Relaxed structures: Pnma Ni2Si(100) on Pnma Sb2Se3(101)

5 cells of Ni2Si(100) on 2 of Sb2Se3(101), with [011] along [010]; the film is strained by +3.9% and −0.8% in the plane and −1.3% along its normal. The learned potential PET-MAD placed the film on the substrate, for up to three pairs of terminations. DFT then relaxed up to 6 Å on each side of the interface, with the rest of the substrate held and the rest of the film rigid, and the same atoms of each slab alone.

The interface (100 Ni, 48 Sb, 72 Se and 50 Si atoms), relaxed in r2SCAN+rVV10:
270
Lattice="7.983 0 0 0 16.7098 0 0 0 50.4" pbc="T T F"
Se 2.996 14.915 6.673
Se 6.988 14.915 6.673
Se 0.999 11.791 7.93
Se 4.99 11.791 7.93
Sb 1.002 14.415 8.33
Sb 4.993 14.415 8.33
Se 0.988 8.284 8.369
Se 4.98 8.284 8.369
Sb 2.983 6.592 8.83
Sb 6.975 6.592 8.83
Se 0.995 4.117 9.793
Se 4.986 4.117 9.793
Sb 2.994 11.035 9.757
Sb 6.986 11.035 9.757
Sb 2.987 1.997 10.408
Sb 6.978 1.997 10.408
Se 2.996 13.41 10.768
Se 6.988 13.41 10.768
Se 0.995 0.184 11.132
Se 4.987 0.184 11.132
Se 2.987 6.963 11.426
Se 6.979 6.963 11.426
Se 1.001 10.396 11.941
Se 4.993 10.396 11.941
Sb 0.987 5.099 12.172
Sb 4.979 5.099 12.172
Se 2.994 2.97 12.803
Se 6.985 2.97 12.803
Sb 0.998 12.845 12.819
Sb 4.989 12.845 12.819
Sb 0.998 0.626 13.783
Sb 4.989 0.626 13.783
Se 2.994 15.548 13.946
Se 6.985 15.548 13.946
Sb 2.994 9.497 14.284
Sb 6.985 9.497 14.284
Se 2.994 12.143 14.661
Se 6.985 12.143 14.661
Se 2.994 6.311 14.855
Se 6.985 6.311 14.855
Se 0.998 9.389 16.076
Se 4.989 9.389 16.076
Se 0.998 3.556 16.271
Se 4.989 3.556 16.271
Sb 0.998 6.202 16.648
Sb 4.989 6.202 16.648
Se 0.998 0.151 16.986
Se 4.989 0.151 16.986
Sb 2.994 15.073 17.149
Sb 6.985 15.073 17.149
Sb 2.994 2.855 18.113
Sb 6.985 2.855 18.113
Se 0.998 12.729 18.129
Se 4.989 12.729 18.129
Sb 2.994 10.597 18.744
Sb 6.985 10.597 18.744
Se 2.994 5.293 19.02
Se 6.985 5.293 19.02
Se 0.998 8.777 19.501
Se 4.989 8.777 19.501
Se 2.994 15.53 19.782
Se 6.985 15.53 19.782
Se 0.998 2.304 20.263
Se 4.989 2.304 20.263
Sb 0.998 13.71 20.539
Sb 4.989 13.71 20.539
Sb 0.998 4.742 21.17
Sb 4.989 4.742 21.17
Se 2.994 11.578 21.154
Se 6.985 11.578 21.154
Sb 0.998 9.234 22.134
Sb 4.989 9.234 22.134
Se 2.994 7.446 22.297
Se 6.985 7.446 22.297
Sb 2.994 1.395 22.635
Sb 6.985 1.395 22.635
Se 2.994 4.041 23.012
Se 6.985 4.041 23.012
Se 2.994 14.918 23.206
Se 6.985 14.918 23.206
Se 0.998 1.286 24.427
Se 4.989 1.286 24.427
Se 0.998 12.164 24.622
Se 4.989 12.164 24.622
Sb 0.998 14.809 24.999
Sb 4.989 14.809 24.999
Se 0.998 8.759 25.337
Se 4.989 8.759 25.337
Sb 2.994 6.971 25.5
Sb 6.985 6.971 25.5
Se 1.006 4.645 26.383
Se 4.978 4.578 26.426
Sb 2.994 11.462 26.464
Sb 6.985 11.462 26.464
Sb 3.064 2.476 27.119
Sb 6.977 2.451 27.118
Se 2.973 13.97 27.366
Se 6.966 13.966 27.366
Se 5.024 0.689 27.849
Se 0.971 0.66 27.902
Se 6.96 7.434 28.145
Se 2.987 7.438 28.154
Se 1.013 10.992 28.498
Se 4.979 10.988 28.49
Sb 0.993 5.672 28.763
Sb 4.971 5.515 28.87
Sb 0.827 13.427 29.299
Sb 4.741 13.389 29.406
Se 3.025 3.41 29.564
Se 6.965 3.396 29.575
Se 3.104 16.021 30.466
Sb 1.023 0.977 30.573
Sb 5.059 1.368 30.645
Se 6.942 15.969 30.764
Se 6.934 12.294 31.184
Se 2.953 12.327 31.308
Sb 3.824 9.585 31.358
Se 6.244 6.787 31.462
Se 2.071 6.648 31.606
Sb 0.178 9.807 31.584
Ni 0.092 5.802 32.596
Ni 6.123 8.809 32.647
Ni 4.978 12.368 32.583
Ni 1.322 2.136 32.732
Ni 3.006 15.547 32.679
Ni 2.053 8.589 33.004
Ni 6.796 15.496 33.014
Ni 5.083 1.997 33.064
Ni 3.376 5.4 33.067
Ni 0.308 12.007 33.06
Ni 2.642 13.163 33.536
Si 3.077 0.944 33.592
Ni 7.279 3.25 33.749
Si 1.389 4.247 33.697
Ni 5.719 6.41 33.666
Si 4.712 14.402 33.666
Si 7.029 1 33.808
Si 5.252 4.191 33.804
Ni 4.141 9.879 33.782
Si 6.209 10.918 33.817
Si 0.697 14.333 33.827
Ni 1 16.582 33.812
Si 7.76 7.609 33.879
Si 3.871 7.595 34.167
Si 2.197 10.952 34.169
Ni 3.274 3.153 34.313
Ni 0.148 9.809 34.315
Ni 6.602 13.278 34.357
Ni 4.979 16.583 34.355
Ni 1.743 6.545 34.458
Ni 1.1 2.02 35.048
Ni 7.544 5.359 35
Ni 4.378 12.06 34.984
Ni 2.753 15.313 34.995
Ni 5.91 8.638 35.057
Ni 5.642 2.324 35.432
Ni 4.099 5.605 35.431
Ni 0.923 12.478 35.373
Ni 7.256 15.704 35.399
Ni 2.476 9.02 35.457
Ni 3.379 1.124 35.948
Ni 1.8 4.468 36.012
Ni 6.661 11.198 36.034
Ni 5.012 14.521 35.985
Ni 0.218 7.838 36.098
Si 1.323 0.026 36.175
Si 7.683 3.375 36.17
Si 6.113 6.672 36.188
Si 4.561 10.098 36.209
Si 2.954 13.415 36.196
Si 3.751 3.372 36.536
Si 5.344 0.065 36.566
Si 2.159 6.718 36.641
Si 0.593 10.093 36.576
Si 6.97 13.455 36.573
Ni 7.395 1.142 36.828
Ni 5.807 4.461 36.841
Ni 4.217 7.823 36.812
Ni 2.634 11.194 36.798
Ni 1.031 14.531 36.84
Ni 1.69 2.337 37.386
Ni 0.075 5.668 37.392
Ni 6.472 9.049 37.397
Ni 4.903 12.389 37.371
Ni 3.288 15.72 37.368
Ni 5.094 1.992 37.834
Ni 3.521 5.314 37.83
Ni 0.339 12.031 37.814
Ni 6.705 15.38 37.821
Ni 1.926 8.684 37.85
Ni 7.363 3.196 38.465
Ni 5.766 6.538 38.465
Ni 4.17 9.88 38.465
Ni 2.573 13.222 38.465
Ni 0.976 16.564 38.465
Si 3.053 0.947 38.611
Si 1.456 4.289 38.611
Si 7.843 7.631 38.611
Si 6.246 10.973 38.611
Si 4.649 14.315 38.611
Si 7.044 0.948 39.061
Si 5.447 4.29 39.061
Si 3.85 7.632 39.061
Si 2.254 10.974 39.061
Si 0.657 14.316 39.061
Ni 3.368 3.196 39.211
Ni 1.772 6.538 39.211
Ni 0.175 9.88 39.211
Ni 6.561 13.222 39.211
Ni 4.965 16.564 39.211
Ni 1.167 2.02 39.79
Ni 7.553 5.362 39.79
Ni 5.956 8.704 39.79
Ni 4.36 12.046 39.79
Ni 2.763 15.388 39.79
Ni 5.602 2.312 40.241
Ni 4.005 5.654 40.241
Ni 2.409 8.996 40.241
Ni 0.812 12.338 40.241
Ni 7.199 15.68 40.241
Ni 3.428 1.148 40.895
Ni 1.831 4.49 40.895
Ni 0.235 7.832 40.895
Ni 6.621 11.174 40.895
Ni 5.024 14.516 40.895
Si 1.358 0.05 40.981
Si 7.744 3.392 40.981
Si 6.147 6.734 40.981
Si 4.551 10.075 40.981
Si 2.954 13.418 40.981
Si 5.333 0.039 41.504
Ni 7.417 1.155 41.491
Si 3.737 3.381 41.504
Ni 5.821 4.497 41.491
Si 2.14 6.723 41.504
Ni 4.224 7.839 41.491
Si 0.544 10.065 41.504
Ni 2.627 11.181 41.491
Si 6.93 13.407 41.504
Ni 1.031 14.523 41.491
Ni 1.587 2.277 42.258
Ni 7.973 5.619 42.258
Ni 6.377 8.961 42.258
Ni 4.78 12.303 42.258
Ni 3.183 15.645 42.258
Ni 5.261 2.066 42.706
Ni 3.664 5.408 42.706
Ni 2.068 8.75 42.706
Ni 0.471 12.092 42.706
Ni 6.857 15.434 42.706
Ni 7.405 3.202 43.217
Ni 5.808 6.544 43.217
Ni 4.212 9.886 43.217
Ni 2.615 13.228 43.217
Ni 1.019 16.57 43.217
Si 3.108 0.979 43.347
Si 1.512 4.321 43.347
Si 7.898 7.663 43.347
Si 6.301 11.005 43.347
Si 4.705 14.347 43.347
Si 7.023 0.91 43.724
Si 5.427 4.251 43.724
Si 3.83 7.593 43.724
Si 2.234 10.935 43.724
Si 0.637 14.277 43.724
Ni 3.384 3.187 43.797
Ni 1.788 6.529 43.797
Ni 0.191 9.871 43.797
Ni 6.577 13.213 43.797
Ni 4.981 16.555 43.797

The strained slab of Pnma Ni2Si(100) alone (100 Ni and 50 Si atoms), relaxed in r2SCAN+rVV10:
150
Lattice="7.983 0 0 0 16.7098 0 0 0 25.6" pbc="T T F"
Ni 1.341 2.16 7.271
Ni 7.728 5.502 7.271
Ni 6.13 8.843 7.271
Ni 4.536 12.187 7.271
Ni 2.937 15.527 7.271
Ni 5.14 2.055 7.617
Ni 3.543 5.398 7.617
Ni 1.946 8.739 7.617
Ni 0.35 12.081 7.617
Ni 6.737 15.424 7.617
Si 3.093 0.979 8.051
Si 1.497 4.321 8.052
Si 7.883 7.663 8.052
Si 6.287 11.005 8.052
Si 4.69 14.348 8.052
Si 7.04 0.967 8.188
Si 5.442 4.308 8.189
Si 3.848 7.651 8.188
Si 2.248 10.992 8.191
Si 0.654 14.335 8.187
Ni 7.378 3.221 8.351
Ni 5.781 6.562 8.351
Ni 4.184 9.905 8.351
Ni 2.588 13.245 8.351
Ni 0.992 16.588 8.351
Ni 3.35 3.199 8.781
Ni 1.753 6.541 8.782
Ni 0.156 9.882 8.782
Ni 6.543 13.225 8.782
Ni 4.947 16.567 8.782
Ni 1.179 2.04 9.577
Ni 7.566 5.382 9.577
Ni 5.968 8.723 9.577
Ni 4.373 12.066 9.577
Ni 2.776 15.407 9.577
Ni 5.684 2.36 9.951
Ni 4.088 5.702 9.951
Ni 2.491 9.044 9.951
Ni 0.894 12.386 9.951
Ni 7.281 15.728 9.951
Ni 3.413 1.152 10.435
Ni 1.817 4.494 10.436
Ni 0.22 7.836 10.436
Ni 6.607 11.178 10.436
Ni 5.01 14.52 10.436
Si 1.331 0.052 10.704
Si 7.717 3.394 10.704
Si 6.12 6.736 10.704
Si 4.524 10.078 10.704
Si 2.928 13.42 10.704
Si 5.369 0.074 11.011
Si 3.773 3.415 11.011
Si 2.176 6.757 11.011
Si 0.58 10.099 11.011
Si 6.966 13.441 11.011
Ni 7.412 1.164 11.354
Ni 5.815 4.506 11.354
Ni 4.218 7.848 11.354
Ni 2.622 11.19 11.354
Ni 1.025 14.532 11.354
Ni 1.722 2.374 11.896
Ni 0.125 5.716 11.896
Ni 6.511 9.058 11.896
Ni 4.915 12.4 11.896
Ni 3.318 15.742 11.896
Ni 5.083 1.993 12.335
Ni 3.486 5.335 12.335
Ni 1.889 8.677 12.335
Ni 0.293 12.019 12.335
Ni 6.679 15.361 12.335
Ni 7.358 3.205 12.974
Ni 5.761 6.547 12.974
Ni 4.165 9.889 12.974
Ni 2.568 13.231 12.974
Ni 0.972 16.573 12.974
Si 3.048 0.956 13.121
Si 1.451 4.298 13.121
Si 7.838 7.64 13.121
Si 6.241 10.982 13.121
Si 4.644 14.324 13.121
Si 7.039 0.957 13.57
Si 5.442 4.298 13.57
Si 3.845 7.641 13.57
Si 2.249 10.982 13.57
Si 0.652 14.324 13.57
Ni 3.363 3.205 13.72
Ni 1.767 6.547 13.72
Ni 0.17 9.889 13.72
Ni 6.556 13.231 13.72
Ni 4.96 16.573 13.72
Ni 1.161 2.029 14.299
Ni 7.548 5.371 14.299
Ni 5.951 8.713 14.299
Ni 4.355 12.055 14.299
Ni 2.758 15.397 14.299
Ni 5.597 2.32 14.75
Ni 4 5.662 14.75
Ni 2.404 9.004 14.75
Ni 0.807 12.346 14.75
Ni 7.194 15.688 14.75
Ni 3.423 1.157 15.404
Ni 1.826 4.499 15.404
Ni 0.23 7.841 15.404
Ni 6.616 11.183 15.404
Ni 5.019 14.525 15.404
Si 1.353 0.058 15.491
Si 7.739 3.4 15.491
Si 6.143 6.742 15.491
Si 4.546 10.084 15.491
Si 2.949 13.426 15.491
Si 5.329 0.048 16.013
Ni 7.412 1.164 16
Si 3.732 3.39 16.013
Ni 5.815 4.506 16
Si 2.135 6.732 16.013
Ni 4.219 7.848 16
Si 0.539 10.074 16.013
Ni 2.622 11.19 16
Si 6.925 13.416 16.013
Ni 1.026 14.532 16
Ni 1.582 2.286 16.767
Ni 7.968 5.628 16.767
Ni 6.372 8.97 16.767
Ni 4.775 12.312 16.767
Ni 3.178 15.654 16.767
Ni 5.256 2.075 17.215
Ni 3.659 5.417 17.215
Ni 2.063 8.759 17.215
Ni 0.466 12.101 17.215
Ni 6.853 15.443 17.215
Ni 7.4 3.211 17.727
Ni 5.803 6.553 17.727
Ni 4.207 9.895 17.727
Ni 2.61 13.236 17.727
Ni 1.014 16.578 17.727
Si 3.103 0.988 17.856
Si 1.507 4.33 17.856
Si 7.893 7.672 17.856
Si 6.296 11.014 17.856
Si 4.7 14.356 17.856
Si 7.018 0.918 18.233
Si 5.422 4.26 18.233
Si 3.825 7.602 18.233
Si 2.229 10.944 18.233
Si 0.632 14.286 18.233
Ni 3.379 3.196 18.306
Ni 1.783 6.537 18.306
Ni 0.186 9.88 18.306
Ni 6.572 13.221 18.306
Ni 4.976 16.563 18.306

The interface (100 Ni, 48 Sb, 72 Se and 50 Si atoms), relaxed in r2SCAN+rVV10:
270
Lattice="7.983 0 0 0 16.7098 0 0 0 51.2" pbc="T T F"
Se 2.996 14.915 6.778
Se 6.988 14.915 6.778
Se 0.999 11.791 8.036
Se 4.99 11.791 8.036
Sb 1.002 14.415 8.435
Sb 4.993 14.415 8.435
Se 0.988 8.284 8.474
Se 4.98 8.284 8.474
Sb 2.983 6.592 8.935
Sb 6.975 6.592 8.935
Se 0.995 4.117 9.899
Se 4.986 4.117 9.899
Sb 2.994 11.035 9.863
Sb 6.986 11.035 9.863
Sb 2.987 1.997 10.514
Sb 6.978 1.997 10.514
Se 2.996 13.41 10.873
Se 6.988 13.41 10.873
Se 0.995 0.184 11.238
Se 4.987 0.184 11.238
Se 2.987 6.963 11.532
Se 6.979 6.963 11.532
Se 1.001 10.396 12.047
Se 4.993 10.396 12.047
Sb 0.987 5.099 12.278
Sb 4.979 5.099 12.278
Se 2.994 2.97 12.908
Se 6.985 2.97 12.908
Sb 0.998 12.845 12.924
Sb 4.989 12.845 12.924
Sb 0.998 0.626 13.889
Sb 4.989 0.626 13.889
Se 2.994 15.548 14.052
Se 6.985 15.548 14.052
Sb 2.994 9.497 14.389
Sb 6.985 9.497 14.389
Se 2.994 12.143 14.766
Se 6.985 12.143 14.766
Se 2.994 6.311 14.961
Se 6.985 6.311 14.961
Se 0.998 9.389 16.182
Se 4.989 9.389 16.182
Se 0.998 3.556 16.376
Se 4.989 3.556 16.376
Sb 0.998 6.202 16.753
Sb 4.989 6.202 16.753
Se 0.998 0.151 17.091
Se 4.989 0.151 17.091
Sb 2.994 15.073 17.254
Sb 6.985 15.073 17.254
Sb 2.994 2.855 18.218
Sb 6.985 2.855 18.218
Se 0.998 12.729 18.234
Se 4.989 12.729 18.234
Sb 2.994 10.597 18.85
Sb 6.985 10.597 18.85
Se 2.994 5.293 19.126
Se 6.985 5.293 19.126
Se 0.998 8.777 19.607
Se 4.989 8.777 19.607
Se 2.994 15.53 19.887
Se 6.985 15.53 19.887
Se 0.998 2.304 20.368
Se 4.989 2.304 20.368
Sb 0.998 13.71 20.644
Sb 4.989 13.71 20.644
Sb 0.998 4.742 21.275
Sb 4.989 4.742 21.275
Se 2.994 11.578 21.26
Se 6.985 11.578 21.26
Sb 0.998 9.234 22.24
Sb 4.989 9.234 22.24
Se 2.994 7.446 22.403
Se 6.985 7.446 22.403
Sb 2.994 1.395 22.741
Sb 6.985 1.395 22.741
Se 2.994 4.041 23.118
Se 6.985 4.041 23.118
Se 2.994 14.918 23.312
Se 6.985 14.918 23.312
Se 0.998 1.286 24.533
Se 4.989 1.286 24.533
Se 0.998 12.164 24.727
Se 4.989 12.164 24.727
Sb 0.998 14.809 25.104
Sb 4.989 14.809 25.104
Se 0.998 8.759 25.442
Se 4.989 8.759 25.442
Sb 2.994 6.971 25.605
Sb 6.985 6.971 25.605
Se 1.003 4.64 26.606
Se 4.974 4.726 26.571
Sb 2.994 11.462 26.569
Sb 6.985 11.462 26.569
Sb 3.01 2.106 27.44
Se 3 13.947 27.441
Sb 7.003 2.219 27.541
Se 6.976 13.947 27.569
Se 2.948 7.495 28.235
Se 5.004 0.506 28.287
Se 0.989 0.575 28.309
Se 6.978 7.51 28.257
Se 0.979 10.971 28.581
Se 5.002 11.016 28.696
Sb 0.89 5.67 28.933
Sb 5.013 5.585 28.972
Sb 4.989 13.535 29.361
Se 3.02 3.504 29.691
Se 6.896 3.619 29.769
Sb 1.043 13.293 29.782
Sb 2.944 9.634 30.321
Sb 7.187 9.683 31.233
Se 6.934 12.488 31.212
Sb 4.352 1.777 31.439
Se 4.916 8.171 31.623
Se 2.78 12.107 31.598
Se 2.934 16.135 31.553
Se 1.335 7.839 31.717
Sb 1.021 2.005 31.793
Se 7.319 15.665 32.106
Ni 2.791 3.139 33.184
Ni 5.759 9.782 33.241
Ni 7.408 13.468 33.2
Ni 1.261 16.529 33.184
Ni 4.439 6.697 33.312
Ni 0.201 8.817 33.636
Ni 3.455 15.463 33.74
Ni 5.034 2.102 33.832
Ni 1.799 12.092 33.754
Si 7.01 0.951 33.862
Si 0.753 4.345 33.866
Si 4.656 4.393 33.886
Ni 6.659 5.403 33.935
Si 2.328 7.59 33.908
Si 3.864 10.979 33.987
Si 7.782 11.037 34.035
Si 5.409 14.345 33.971
Si 3.09 1.015 34.334
Si 6.327 7.631 34.312
Si 1.544 14.303 34.282
Ni 0.963 2.055 34.463
Ni 2.668 5.368 34.513
Ni 5.796 12.045 34.555
Ni 7.42 15.453 34.562
Ni 4.174 8.735 34.675
Ni 6.845 3.231 35.026
Ni 0.49 6.617 35.032
Ni 2.002 9.912 35.018
Ni 3.623 13.262 35.04
Ni 5.204 16.635 35.082
Ni 0.163 12.861 35.514
Ni 3.43 2.994 35.582
Ni 4.939 6.175 35.617
Ni 6.596 9.602 35.551
Ni 1.81 16.237 35.594
Ni 7.505 0.739 36.136
Ni 1.124 4.054 36.139
Ni 2.7 7.396 36.2
Ni 4.316 10.745 36.232
Ni 5.935 14.099 36.181
Si 5.449 1.883 36.284
Si 7.046 5.182 36.267
Si 0.641 8.544 36.275
Si 2.229 11.854 36.251
Si 3.846 15.207 36.282
Si 1.487 1.821 36.67
Si 3.068 5.151 36.737
Si 4.658 8.49 36.812
Si 6.265 11.85 36.751
Si 7.869 15.206 36.75
Ni 3.538 0.763 36.912
Ni 6.728 7.416 36.901
Ni 0.333 10.769 36.937
Ni 1.929 14.077 36.904
Ni 5.157 4.078 36.97
Ni 7.383 2.865 37.468
Ni 0.963 6.205 37.471
Ni 2.543 9.572 37.476
Ni 4.171 12.915 37.47
Ni 5.767 16.253 37.478
Ni 7.635 13.256 37.948
Ni 2.813 3.21 37.965
Ni 4.424 6.552 37.986
Ni 6.039 9.905 37.966
Ni 1.236 16.617 37.959
Ni 5.067 2.03 38.574
Ni 6.663 5.371 38.574
Ni 0.277 8.713 38.574
Ni 1.873 12.055 38.574
Ni 3.47 15.397 38.574
Si 7.143 0.936 38.72
Si 0.757 4.279 38.72
Si 2.353 7.62 38.72
Si 3.95 10.962 38.72
Si 5.546 14.304 38.72
Si 3.151 0.936 39.17
Si 4.747 4.278 39.17
Si 6.344 7.62 39.17
Si 7.941 10.962 39.17
Si 1.554 14.304 39.17
Ni 1.075 2.032 39.314
Ni 2.671 5.374 39.314
Ni 4.268 8.716 39.314
Ni 5.864 12.058 39.314
Ni 7.461 15.4 39.314
Ni 6.85 3.207 39.877
Ni 0.464 6.549 39.877
Ni 2.06 9.891 39.877
Ni 3.657 13.233 39.877
Ni 5.254 16.575 39.877
Ni 3.307 2.912 40.37
Ni 4.904 6.254 40.37
Ni 6.501 9.596 40.37
Ni 0.114 12.938 40.37
Ni 1.711 16.28 40.37
Ni 7.51 0.737 40.981
Ni 1.124 4.079 40.981
Ni 2.72 7.421 40.981
Ni 4.317 10.763 40.981
Ni 5.914 14.105 40.981
Si 5.437 1.835 41.051
Si 7.033 5.177 41.051
Si 0.647 8.519 41.051
Si 2.243 11.861 41.051
Si 3.84 15.203 41.051
Ni 3.497 0.74 41.643
Si 1.431 1.852 41.615
Ni 5.094 4.081 41.643
Si 3.028 5.194 41.615
Ni 6.69 7.423 41.643
Si 4.624 8.536 41.615
Ni 0.304 10.765 41.643
Si 6.221 11.878 41.615
Ni 1.901 14.107 41.643
Si 7.817 15.22 41.615
Ni 7.308 2.913 42.256
Ni 0.922 6.255 42.256
Ni 2.519 9.596 42.256
Ni 4.115 12.938 42.256
Ni 5.712 16.28 42.256
Ni 2.876 3.216 42.84
Ni 4.472 6.558 42.84
Ni 6.069 9.9 42.84
Ni 7.665 13.242 42.84
Ni 1.279 16.584 42.84
Ni 5.011 2.062 43.263
Ni 6.608 5.404 43.263
Ni 0.221 8.746 43.263
Ni 1.818 12.088 43.263
Ni 3.414 15.43 43.263
Si 7.02 1.011 43.786
Si 0.633 4.353 43.786
Si 2.23 7.695 43.786
Si 3.826 11.037 43.786
Si 5.423 14.379 43.786
Si 3.086 0.984 43.919
Ni 1.01 2.09 43.925
Si 4.683 4.326 43.919
Ni 2.607 5.432 43.925
Si 6.279 7.668 43.919
Ni 4.203 8.774 43.925
Si 7.876 11.01 43.919
Ni 5.8 12.116 43.925
Si 1.489 14.352 43.919
Ni 7.396 15.458 43.925
Ni 6.705 3.273 44.522
Ni 0.319 6.615 44.522
Ni 1.915 9.957 44.522
Ni 3.512 13.299 44.522
Ni 5.108 16.641 44.522

The strained slab of Pnma Ni2Si(100) alone (100 Ni and 50 Si atoms), relaxed in r2SCAN+rVV10:
150
Lattice="7.983 0 0 0 16.7098 0 0 0 25.6" pbc="T T F"
Ni 2.695 3.285 7.181
Ni 4.291 6.627 7.181
Ni 5.888 9.969 7.181
Ni 7.484 13.31 7.181
Ni 1.098 16.654 7.181
Si 3.011 1.033 7.842
Si 7.083 0.975 7.77
Ni 4.999 2.103 7.813
Si 0.697 4.317 7.77
Si 4.608 4.375 7.84
Ni 6.596 5.446 7.813
Si 2.294 7.658 7.77
Si 6.204 7.717 7.84
Ni 0.209 8.787 7.813
Si 3.89 11.001 7.77
Si 7.801 11.059 7.84
Ni 1.806 12.13 7.813
Si 5.487 14.342 7.77
Si 1.414 14.401 7.839
Ni 3.403 15.471 7.813
Ni 1 2.076 8.432
Ni 2.597 5.418 8.432
Ni 4.193 8.76 8.432
Ni 5.791 12.102 8.432
Ni 7.387 15.444 8.431
Ni 6.85 3.24 8.882
Ni 0.464 6.581 8.882
Ni 2.06 9.924 8.882
Ni 3.657 13.265 8.882
Ni 5.253 16.607 8.882
Ni 3.338 2.91 9.463
Ni 4.934 6.252 9.463
Ni 6.531 9.594 9.463
Ni 0.144 12.936 9.463
Ni 1.741 16.277 9.463
Ni 7.484 0.754 10.051
Si 5.408 1.868 10.123
Ni 1.097 4.097 10.052
Si 7.005 5.21 10.123
Ni 2.694 7.439 10.051
Si 0.619 8.552 10.123
Ni 4.291 10.78 10.051
Si 2.215 11.894 10.122
Ni 5.887 14.123 10.051
Si 3.812 15.236 10.123
Si 1.461 1.839 10.613
Si 3.058 5.181 10.613
Si 4.654 8.523 10.613
Si 6.251 11.865 10.613
Si 7.848 15.207 10.613
Ni 3.516 0.748 10.786
Ni 5.113 4.09 10.787
Ni 6.709 7.433 10.787
Ni 0.323 10.775 10.787
Ni 1.919 14.116 10.787
Ni 7.328 2.905 11.334
Ni 0.941 6.247 11.334
Ni 2.538 9.589 11.334
Ni 4.135 12.931 11.334
Ni 5.731 16.273 11.334
Ni 2.805 3.25 11.845
Ni 4.402 6.592 11.845
Ni 5.998 9.934 11.845
Ni 7.595 13.276 11.845
Ni 1.209 16.618 11.845
Ni 5.048 2.047 12.434
Ni 6.645 5.389 12.434
Ni 0.258 8.731 12.434
Ni 1.855 12.073 12.434
Ni 3.451 15.415 12.434
Si 7.124 0.954 12.581
Si 0.738 4.296 12.581
Si 2.334 7.638 12.581
Si 3.931 10.98 12.581
Si 5.528 14.322 12.581
Si 3.132 0.953 13.031
Si 4.729 4.295 13.031
Si 6.325 7.637 13.031
Si 7.922 10.979 13.031
Si 1.536 14.321 13.031
Ni 1.056 2.049 13.175
Ni 2.653 5.391 13.175
Ni 4.249 8.733 13.175
Ni 5.846 12.075 13.175
Ni 7.442 15.417 13.175
Ni 6.832 3.224 13.738
Ni 0.445 6.566 13.738
Ni 2.042 9.908 13.738
Ni 3.638 13.25 13.738
Ni 5.235 16.592 13.738
Ni 3.289 2.929 14.231
Ni 4.885 6.271 14.231
Ni 6.482 9.613 14.231
Ni 0.096 12.955 14.231
Ni 1.692 16.297 14.231
Ni 7.491 0.754 14.842
Ni 1.105 4.096 14.842
Ni 2.702 7.438 14.842
Ni 4.298 10.78 14.842
Ni 5.895 14.122 14.842
Si 5.418 1.852 14.912
Si 7.014 5.194 14.912
Si 0.628 8.536 14.912
Si 2.225 11.878 14.912
Si 3.821 15.22 14.912
Ni 3.478 0.757 15.504
Si 1.412 1.869 15.476
Ni 5.075 4.099 15.504
Si 3.009 5.211 15.476
Ni 6.672 7.441 15.504
Si 4.606 8.553 15.476
Ni 0.285 10.783 15.504
Si 6.202 11.895 15.476
Ni 1.882 14.124 15.504
Si 7.799 15.237 15.476
Ni 7.29 2.93 16.117
Ni 0.903 6.272 16.117
Ni 2.5 9.614 16.117
Ni 4.097 12.956 16.117
Ni 5.693 16.298 16.117
Ni 2.857 3.233 16.701
Ni 4.453 6.575 16.701
Ni 6.05 9.917 16.701
Ni 7.647 13.259 16.701
Ni 1.26 16.601 16.701
Ni 4.992 2.079 17.124
Ni 6.589 5.421 17.124
Ni 0.203 8.763 17.124
Ni 1.799 12.105 17.124
Ni 3.396 15.447 17.124
Si 7.001 1.028 17.646
Si 0.615 4.37 17.646
Si 2.211 7.712 17.646
Si 3.808 11.054 17.646
Si 5.404 14.396 17.646
Si 3.067 1.001 17.78
Ni 0.991 2.107 17.785
Si 4.664 4.343 17.78
Ni 2.588 5.449 17.785
Si 6.261 7.685 17.78
Ni 4.184 8.791 17.785
Si 7.857 11.027 17.78
Ni 5.781 12.133 17.785
Si 1.471 14.369 17.78
Ni 7.378 15.475 17.785
Ni 6.686 3.29 18.383
Ni 0.3 6.632 18.383
Ni 1.897 9.974 18.383
Ni 3.493 13.316 18.383
Ni 5.09 16.658 18.383
